Relaxed point defects in Y5Pd14 (P-1)

Each is one defect in a periodic cell, named by the atoms that it adds and removes. Nearby atoms may have rearranged, and its site needn't be the most stable one. Unless it was free, the lattice is the bulk crystal's, which may come from another functional.

One interstitial He atom (HePd14Y5), relaxed in r2SCAN with the lattice free:
20
Lattice="5.7956 -0.0053 0.0035 5.8965 7.0918 0.0151 2.8447 2.2926 8.3594" pbc="T T T"
Pd 2.865 0.034 0.025
Y 5.763 0.031 0.027
Pd 4.312 2.417 0.877
Pd 7.228 2.394 0.876
Pd 5.851 4.761 1.671
Y 8.748 4.755 1.726
Pd 10.199 7.146 2.528
Pd 7.275 7.083 2.565
Pd 2.815 2.33 3.371
Y 5.72 2.412 3.377
Pd 7.236 4.726 4.212
He 10.135 4.723 4.215
Y 8.751 7.04 5.047
Pd 11.656 7.122 5.053
Pd 4.273 2.306 5.896
Pd 7.197 2.369 5.859
Y 5.723 4.697 6.698
Pd 8.62 4.691 6.754
Pd 10.159 7.035 7.547
Pd 7.243 7.058 7.548
